Relaxed structures from a DFT study of interstitial B at the coincidence interface of RuAl(110) with Ti-terminated TiN(111)

They can include metastable forms and reference structures, such as a clean host or a free molecule. Learned potentials proposed many of the starting structures, and made any amorphous part.

A slab (Al78BN63Ru78Ti84, net moment 15.2 μB), relaxed in r2SCAN with the first 68 atoms held:
304
Lattice="-2.9827 8.4365 0 -17.8964 -4.2182 0 0 0 33.09" pbc="T T F"
N -14.542 -3.151 12.512
N -12.57 -0.913 12.497
N -15.535 -0.338 12.491
N -18.515 0.248 12.505
N -10.617 1.309 12.548
N -13.598 1.882 12.526
N -16.556 2.457 12.535
N -11.647 4.104 12.512
N -14.607 4.693 12.485
N -3.623 5.074 12.537
N -17.485 -2.55 12.551
N -9.612 -1.518 12.564
N -4.587 0.071 12.612
N -7.617 0.705 12.587
N -2.596 2.283 12.603
N -5.631 2.909 12.602
N -19.497 3.048 12.554
N -8.658 3.514 12.564
N -6.622 5.694 12.595
N -9.627 6.313 12.62
N -4.571 7.875 12.579
Ti -11.995 2.434 13.645
Ti -12.896 -2.577 13.671
Ti -15.791 -1.997 13.681
Ti -18.78 -1.41 13.663
Ti -7.98 -0.923 13.706
Ti -10.929 -0.317 13.71
Ti -13.887 0.222 13.735
Ti -16.855 0.752 13.744
Ti -19.837 1.321 13.712
Ti -8.972 1.828 13.741
Ti -14.958 3.036 13.662
Ti -3.946 3.429 13.73
Ti -17.883 3.623 13.701
Ti -20.792 4.231 13.72
Ti -12.997 5.222 13.688
Ti -4.922 6.165 13.694
Ti -7.95 6.827 13.738
Ti -2.849 0.608 13.771
Ti -5.904 1.201 13.764
Ti -7.011 4.033 13.758
Ti -10.038 4.619 13.76
Ru -15.47 -3.628 15.797
Ru -12.335 0.42 15.821
Ru -9.36 0.365 15.821
Ru -15.378 0.53 15.838
Ru -18.414 0.641 15.845
Ru -15.34 4.634 15.788
Ru -6.486 0.363 15.936
Ru -0.652 0.641 15.897
Ru -12.19 4.625 15.875
Ru -6.302 4.822 15.922
Ru -3.452 4.836 15.864
Al -13.932 -1.593 16.047
Ru -3.638 0.549 16
Ru -9.165 4.659 15.965
Al -10.859 -1.746 16.077
Al -17.003 -1.483 16.068
Al -13.752 2.548 16.07
Al -10.732 2.527 16.069
Al -7.798 2.546 16.138
Al -16.845 2.63 16.089
Al -2.088 2.718 16.123
Al -19.919 2.755 16.115
Al -7.808 -1.767 16.24
Al -4.996 2.647 16.172
Al -4.99 6.977 16.248
Al -7.888 6.814 16.363
Ti -17.89 -4.203 6.53
Ti -12.9 -2.586 6.501
Ti -15.892 -1.992 6.508
Ti -18.882 -1.392 6.531
Ti -7.923 -0.965 6.541
Ti -10.908 -0.364 6.515
Ti -13.898 0.226 6.502
Ti -16.889 0.818 6.508
Ti -19.877 1.419 6.528
Ti -8.919 1.845 6.538
Ti -11.901 2.445 6.516
Ti -14.89 3.04 6.504
Ti -17.882 3.633 6.511
Ti -9.914 4.658 6.541
Ti -12.895 5.257 6.517
Ti -4.961 6.248 6.55
Ti -2.974 0.623 6.551
Ti -5.945 1.236 6.555
Ti -3.969 3.437 6.551
Ti -6.941 4.049 6.556
Ti -7.932 6.863 6.556
N -16.224 -3.674 7.629
N -11.242 -2.048 7.623
N -14.23 -1.455 7.616
N -17.218 -0.861 7.63
N -9.254 0.165 7.648
N -12.239 0.762 7.623
N -15.228 1.354 7.615
N -18.214 1.952 7.63
N -10.25 2.979 7.647
N -13.235 3.574 7.622
N -16.222 4.166 7.616
N -11.243 5.792 7.648
N -6.276 -0.438 7.674
N -1.311 1.149 7.656
N -4.291 1.76 7.676
N -7.271 2.373 7.672
N -2.307 3.96 7.653
N -5.289 4.572 7.675
N -8.266 5.185 7.672
N -3.3 6.775 7.656
N -6.281 7.387 7.677
Ti -14.565 -3.139 8.823
Ti -17.542 -2.546 8.846
Ti -9.59 -1.515 8.845
Ti -12.573 -0.921 8.824
Ti -15.559 -0.326 8.828
Ti -18.543 0.272 8.846
Ti -10.586 1.294 8.848
Ti -13.571 1.888 8.825
Ti -16.553 2.481 8.828
Ti -19.532 3.083 8.848
Ti -14.569 4.705 8.827
Ti -4.623 0.086 8.899
Ti -7.605 0.695 8.877
Ti -2.628 2.278 8.875
Ti -5.613 2.891 8.889
Ti -8.599 3.507 8.881
Ti -11.586 4.111 8.85
Ti -3.628 5.094 8.871
Ti -6.613 5.707 8.886
Ti -9.594 6.317 8.874
Ti -4.621 7.908 8.875
N -12.906 -2.599 10.072
N -15.878 -2.01 10.081
N -18.864 -1.41 10.103
N -7.937 -0.978 10.125
N -10.921 -0.377 10.089
N -13.901 0.212 10.072
N -2.961 0.61 10.137
N -16.877 0.803 10.078
N -5.95 1.226 10.148
N -19.859 1.403 10.101
N -8.936 1.835 10.119
N -11.922 2.431 10.083
N -14.906 3.019 10.069
N -3.962 3.417 10.127
N -17.877 3.614 10.081
N -6.954 4.036 10.137
N -20.852 4.217 10.106
N -9.935 4.65 10.119
N -12.913 5.249 10.086
N -4.951 6.236 10.129
N -7.938 6.85 10.146
Ti -16.206 -3.687 11.35
Ti -11.242 -2.051 11.326
Ti -14.215 -1.462 11.312
Ti -17.205 -0.879 11.325
Ti -12.261 0.762 11.334
Ti -15.223 1.345 11.343
Ti -10.279 2.971 11.347
Ti -13.266 3.564 11.31
Ti -16.226 4.158 11.315
Ti -6.28 -0.448 11.389
Ti -9.279 0.17 11.362
Ti -1.287 1.131 11.378
Ti -4.27 1.754 11.418
Ti -18.197 1.917 11.351
Ti -7.277 2.361 11.392
Ti -2.31 3.938 11.36
Ti -5.303 4.562 11.386
Ti -8.296 5.195 11.407
Ti -11.267 5.785 11.373
Ti -3.272 6.752 11.365
Ti -6.266 7.378 11.399
Al -16.87 4.731 18.049
Al -16.899 -3.651 18.091
Ru -9.387 -1.675 18.148
Ru -15.397 -1.58 18.093
Ru -12.381 -1.643 18.08
Ru -18.389 -1.537 18.14
Al -10.865 0.446 18.061
Al -16.88 0.544 18.074
Al -13.867 0.481 18.061
Al -7.917 0.464 18.149
Ru -15.351 2.6 18.102
Ru -12.341 2.559 18.105
Ru -9.368 2.567 18.139
Ru -18.372 2.662 18.118
Al -13.848 4.671 18.06
Al -10.843 4.655 18.146
Al -1.972 4.786 18.101
Al -4.966 0.515 18.221
Al -1.988 0.57 18.172
Ru -6.412 2.606 18.184
Ru -3.456 2.659 18.179
Al -7.854 4.699 18.199
Al -4.906 4.754 18.169
Ru -3.452 6.904 18.187
Ru -9.394 6.785 18.274
Ru -6.407 6.866 18.28
Al -16.872 -1.583 20.247
Al -13.883 -1.607 20.211
Al -10.9 -1.634 20.228
Ru -18.357 0.532 20.223
Ru -15.376 0.506 20.206
Ru -12.374 0.481 20.186
Ru -9.41 0.475 20.229
Al -16.867 2.623 20.233
Al -13.872 2.593 20.22
Al -10.881 2.589 20.24
Ru -18.354 4.745 20.207
Ru -15.372 4.707 20.192
Ru -12.386 4.687 20.22
Al -7.932 -1.63 20.307
Ru -6.433 0.496 20.281
Ru -3.437 0.532 20.293
Ru -0.454 0.539 20.252
Al -19.832 2.645 20.282
Al -7.912 2.598 20.278
Al -4.922 2.628 20.301
Al -1.944 2.642 20.289
Ru -9.392 4.7 20.268
Ru -6.408 4.728 20.277
Ru -3.421 4.753 20.266
Al -4.904 6.856 20.34
Al -7.905 6.835 20.352
Ru -12.385 -1.62 22.334
Al -16.886 0.511 22.34
Al -13.85 0.498 22.283
Al -10.895 0.491 22.323
Ru -15.374 2.603 22.349
Ru -12.378 2.603 22.336
Al -16.86 4.722 22.324
Al -13.881 4.703 22.317
Al -10.896 4.712 22.343
Al -16.852 -3.699 22.356
Ru -18.345 -1.597 22.403
Ru -15.371 -1.593 22.352
Ru -9.42 -1.623 22.368
Al -7.932 0.492 22.359
Al -4.935 0.512 22.381
Al -1.934 0.519 22.383
Ru -18.346 2.629 22.395
Ru -9.405 2.605 22.366
Ru -6.43 2.612 22.39
Ru -3.428 2.628 22.41
Al -7.914 4.723 22.37
Al -4.941 4.733 22.354
Al -1.911 4.735 22.374
Ru -9.41 6.828 22.404
Ru -6.417 6.846 22.417
Ru -3.417 6.841 22.413
Al -13.847 -1.624 24.443
Ru -15.315 0.497 24.373
Ru -12.37 0.494 24.416
Al -13.852 2.609 24.432
Al -10.893 2.607 24.449
Ru -15.36 4.7 24.424
Ru -12.38 4.714 24.429
Ru -3.479 4.735 24.421
Al -16.859 -1.591 24.517
Al -10.901 -1.62 24.457
Al -7.925 -1.609 24.471
Ru -18.342 0.51 24.515
Ru -9.415 0.496 24.451
Ru -6.442 0.504 24.46
Ru -3.445 0.53 24.472
Ru -0.445 0.517 24.49
Al -19.822 2.609 24.544
Al -16.855 2.596 24.508
Al -7.927 2.613 24.474
Al -4.955 2.617 24.486
Al -1.936 2.638 24.541
Ru -18.343 4.724 24.466
Ru -9.409 4.72 24.462
Ru -6.438 4.729 24.464
Al -7.919 6.842 24.503
Al -4.947 6.857 24.507
Al -16.51 0.493 26.493
Al -13.808 0.479 26.503
Al -10.906 0.486 26.54
Al -7.931 0.51 26.549
Al -4.983 0.481 26.55
Ru -12.37 2.609 26.542
Al -16.825 4.638 26.531
Al -13.837 4.743 26.517
Al -10.906 4.719 26.54
Al -4.991 4.749 26.545
Al -2.276 4.731 26.53
Al -16.845 -3.714 26.561
Ru -15.278 -1.679 26.556
Ru -12.38 -1.642 26.551
Ru -9.399 -1.602 26.558
Al -1.962 0.584 26.56
Ru -15.261 2.64 26.55
Ru -9.418 2.614 26.56
Ru -6.45 2.616 26.576
Ru -3.537 2.584 26.59
Al -7.922 4.742 26.563
Ru -9.437 6.826 26.576
Ru -6.433 6.868 26.593
Ru -3.501 6.909 26.595
Ru -18.332 -1.367 26.722
Ru -18.34 2.381 26.721
B -18.332 0.508 27.443

A slab (Al78BN63Ru78Ti84, net moment 14.2 μB), relaxed in r2SCAN with the first 68 atoms held:
304
Lattice="-2.9827 8.4365 0 -17.8964 -4.2182 0 0 0 33.09" pbc="T T F"
N -14.542 -3.151 12.512
N -12.57 -0.913 12.497
N -15.535 -0.338 12.491
N -18.515 0.248 12.505
N -10.617 1.309 12.548
N -13.598 1.882 12.526
N -16.556 2.457 12.535
N -11.647 4.104 12.512
N -14.607 4.693 12.485
N -3.623 5.074 12.537
N -17.485 -2.55 12.551
N -9.612 -1.518 12.564
N -4.587 0.071 12.612
N -7.617 0.705 12.587
N -2.596 2.283 12.603
N -5.631 2.909 12.602
N -19.497 3.048 12.554
N -8.658 3.514 12.564
N -6.622 5.694 12.595
N -9.627 6.313 12.62
N -4.571 7.875 12.579
Ti -11.995 2.434 13.645
Ti -12.896 -2.577 13.671
Ti -15.791 -1.997 13.681
Ti -18.78 -1.41 13.663
Ti -7.98 -0.923 13.706
Ti -10.929 -0.317 13.71
Ti -13.887 0.222 13.735
Ti -16.855 0.752 13.744
Ti -19.837 1.321 13.712
Ti -8.972 1.828 13.741
Ti -14.958 3.036 13.662
Ti -3.946 3.429 13.73
Ti -17.883 3.623 13.701
Ti -20.792 4.231 13.72
Ti -12.997 5.222 13.688
Ti -4.922 6.165 13.694
Ti -7.95 6.827 13.738
Ti -2.849 0.608 13.771
Ti -5.904 1.201 13.764
Ti -7.011 4.033 13.758
Ti -10.038 4.619 13.76
Ru -15.47 -3.628 15.797
Ru -12.335 0.42 15.821
Ru -9.36 0.365 15.821
Ru -15.378 0.53 15.838
Ru -18.414 0.641 15.845
Ru -15.34 4.634 15.788
Ru -6.486 0.363 15.936
Ru -0.652 0.641 15.897
Ru -12.19 4.625 15.875
Ru -6.302 4.822 15.922
Ru -3.452 4.836 15.864
Al -13.932 -1.593 16.047
Ru -3.638 0.549 16
Ru -9.165 4.659 15.965
Al -10.859 -1.746 16.077
Al -17.003 -1.483 16.068
Al -13.752 2.548 16.07
Al -10.732 2.527 16.069
Al -7.798 2.546 16.138
Al -16.845 2.63 16.089
Al -2.088 2.718 16.123
Al -19.919 2.755 16.115
Al -7.808 -1.767 16.24
Al -4.996 2.647 16.172
Al -4.99 6.977 16.248
Al -7.888 6.814 16.363
B -6.283 7.347 5.165
Ti -17.895 -4.209 6.53
Ti -12.904 -2.585 6.5
Ti -15.885 -1.993 6.503
Ti -18.874 -1.385 6.528
Ti -7.932 -0.965 6.536
Ti -10.915 -0.366 6.513
Ti -13.895 0.228 6.503
Ti -2.979 0.574 6.537
Ti -16.889 0.82 6.505
Ti -5.946 1.225 6.548
Ti -19.865 1.415 6.527
Ti -8.92 1.842 6.53
Ti -11.909 2.445 6.515
Ti -14.889 3.038 6.504
Ti -3.959 3.438 6.546
Ti -17.876 3.634 6.507
Ti -6.942 4.064 6.55
Ti -9.926 4.655 6.537
Ti -12.899 5.255 6.517
Ti -4.989 6.277 6.548
Ti -7.894 6.875 6.549
N -16.226 -3.676 7.62
N -11.243 -2.049 7.624
N -14.23 -1.455 7.618
N -17.217 -0.862 7.628
N -9.255 0.165 7.646
N -12.239 0.762 7.625
N -1.299 1.147 7.647
N -15.228 1.353 7.616
N -18.214 1.952 7.631
N -10.25 2.978 7.643
N -13.236 3.575 7.625
N -16.221 4.166 7.616
N -11.243 5.793 7.647
N -6.283 -0.427 7.669
N -4.305 1.762 7.663
N -7.268 2.375 7.653
N -2.307 3.958 7.651
N -5.297 4.561 7.665
N -8.263 5.172 7.662
N -3.287 6.781 7.652
N -6.283 7.389 7.782
Ti -14.567 -3.14 8.821
Ti -17.54 -2.547 8.84
Ti -9.589 -1.515 8.844
Ti -12.573 -0.921 8.825
Ti -15.56 -0.327 8.827
Ti -18.545 0.27 8.845
Ti -10.586 1.295 8.845
Ti -13.572 1.887 8.826
Ti -16.552 2.481 8.828
Ti -19.532 3.085 8.844
Ti -11.585 4.112 8.849
Ti -14.569 4.705 8.827
Ti -4.63 0.093 8.912
Ti -7.605 0.698 8.87
Ti -2.631 2.271 8.86
Ti -5.616 2.891 8.877
Ti -8.598 3.506 8.874
Ti -3.633 5.098 8.859
Ti -6.615 5.699 8.9
Ti -9.586 6.319 8.862
Ti -4.612 7.911 8.891
N -12.907 -2.599 10.071
N -15.878 -2.01 10.081
N -18.864 -1.411 10.1
N -7.936 -0.976 10.122
N -10.921 -0.377 10.089
N -13.901 0.212 10.072
N -2.961 0.613 10.143
N -16.877 0.802 10.078
N -19.86 1.403 10.099
N -8.937 1.835 10.119
N -11.921 2.431 10.082
N -14.906 3.019 10.07
N -3.963 3.416 10.122
N -17.876 3.613 10.082
N -6.955 4.033 10.14
N -20.848 4.218 10.109
N -9.932 4.649 10.116
N -12.913 5.25 10.086
N -4.949 6.235 10.135
N -5.952 1.227 10.15
N -7.94 6.85 10.151
Ti -16.208 -3.687 11.348
Ti -11.242 -2.051 11.326
Ti -14.215 -1.461 11.312
Ti -17.205 -0.879 11.324
Ti -12.26 0.762 11.334
Ti -15.223 1.345 11.343
Ti -18.196 1.917 11.349
Ti -10.278 2.971 11.345
Ti -13.266 3.564 11.31
Ti -16.227 4.158 11.315
Ti -6.282 -0.45 11.388
Ti -9.279 0.17 11.361
Ti -1.288 1.135 11.379
Ti -4.269 1.756 11.417
Ti -7.276 2.36 11.386
Ti -2.31 3.937 11.354
Ti -5.301 4.561 11.385
Ti -8.299 5.195 11.408
Ti -11.267 5.785 11.37
Ti -3.272 6.749 11.365
Ti -6.267 7.378 11.402
Al -16.867 4.732 18.047
Al -16.899 -3.651 18.087
Ru -15.394 -1.578 18.088
Ru -12.378 -1.64 18.081
Ru -18.389 -1.537 18.134
Al -10.866 0.449 18.071
Al -16.878 0.545 18.073
Al -13.86 0.483 18.06
Ru -15.347 2.603 18.097
Ru -12.338 2.562 18.107
Ru -9.369 2.567 18.144
Ru -18.371 2.663 18.112
Al -13.844 4.673 18.062
Al -1.973 4.785 18.099
Ru -9.386 -1.672 18.152
Al -7.918 0.464 18.154
Al -4.97 0.513 18.222
Al -1.992 0.568 18.17
Ru -6.415 2.605 18.186
Ru -3.46 2.655 18.174
Al -10.842 4.656 18.151
Al -7.855 4.699 18.209
Al -4.912 4.752 18.168
Ru -3.454 6.902 18.183
Ru -9.395 6.784 18.277
Ru -6.41 6.863 18.28
Al -16.864 -1.581 20.23
Al -13.877 -1.605 20.206
Al -10.899 -1.628 20.237
Ru -18.356 0.532 20.219
Ru -15.366 0.51 20.199
Ru -12.377 0.485 20.203
Ru -9.41 0.479 20.241
Ru -0.455 0.542 20.244
Al -16.857 2.625 20.216
Al -13.864 2.598 20.218
Ru -18.352 4.744 20.2
Ru -15.366 4.713 20.192
Ru -12.384 4.692 20.228
Al -7.931 -1.628 20.316
Ru -6.434 0.494 20.289
Ru -3.442 0.526 20.292
Al -19.838 2.644 20.263
Al -10.883 2.591 20.251
Al -7.911 2.598 20.289
Al -4.928 2.623 20.299
Al -1.953 2.641 20.272
Ru -9.393 4.699 20.28
Ru -6.404 4.725 20.292
Ru -3.43 4.749 20.259
Al -4.911 6.855 20.334
Al -7.906 6.83 20.36
Al -16.851 -3.699 22.338
Ru -15.364 -1.597 22.337
Ru -12.389 -1.61 22.342
Al -16.856 0.512 22.322
Al -13.874 0.503 22.316
Al -10.9 0.496 22.342
Ru -15.366 2.613 22.335
Ru -12.386 2.604 22.349
Al -16.857 4.725 22.315
Al -13.881 4.712 22.326
Ru -18.345 -1.59 22.363
Ru -9.417 -1.617 22.381
Al -7.925 0.496 22.376
Al -4.932 0.506 22.391
Al -1.936 0.519 22.373
Ru -18.343 2.624 22.355
Ru -9.405 2.607 22.383
Ru -6.42 2.614 22.404
Ru -3.435 2.623 22.395
Al -10.902 4.712 22.359
Al -7.908 4.721 22.388
Al -4.916 4.732 22.385
Al -1.938 4.735 22.355
Ru -9.411 6.825 22.416
Ru -6.411 6.839 22.425
Ru -3.422 6.847 22.396
Al -13.876 -1.603 24.445
Ru -18.34 0.51 24.445
Ru -15.365 0.507 24.426
Ru -12.391 0.503 24.436
Al -16.852 2.617 24.449
Al -13.879 2.612 24.445
Ru -18.343 4.729 24.434
Ru -15.37 4.721 24.43
Ru -12.394 4.717 24.448
Al -16.85 -1.599 24.452
Al -10.906 -1.607 24.466
Al -7.924 -1.607 24.495
Ru -9.413 0.502 24.462
Ru -6.426 0.505 24.48
Ru -3.431 0.511 24.479
Ru -0.442 0.515 24.459
Al -19.827 2.62 24.478
Al -10.902 2.61 24.468
Al -7.917 2.613 24.494
Al -4.925 2.616 24.5
Al -1.935 2.62 24.479
Ru -9.409 4.718 24.472
Ru -6.416 4.723 24.483
Ru -3.426 4.727 24.472
Al -7.913 6.833 24.512
Al -4.916 6.837 24.506
Al -16.842 -3.715 26.537
Ru -15.362 -1.603 26.546
Al -16.846 0.506 26.526
Al -13.881 0.505 26.523
Al -10.911 0.505 26.539
Ru -15.364 2.616 26.544
Al -16.855 4.724 26.525
Al -13.888 4.727 26.53
Al -10.91 4.727 26.548
Al -1.925 4.726 26.547
Ru -18.334 -1.601 26.561
Ru -12.397 -1.605 26.552
Ru -9.421 -1.605 26.572
Al -7.925 0.506 26.557
Al -4.927 0.505 26.563
Al -1.93 0.503 26.555
Ru -18.332 2.616 26.558
Ru -12.398 2.614 26.554
Ru -9.417 2.615 26.575
Ru -6.422 2.615 26.588
Ru -3.424 2.616 26.581
Al -7.917 4.726 26.562
Al -4.917 4.726 26.563
Ru -9.413 6.833 26.589
Ru -6.414 6.834 26.594
Ru -3.418 6.835 26.582
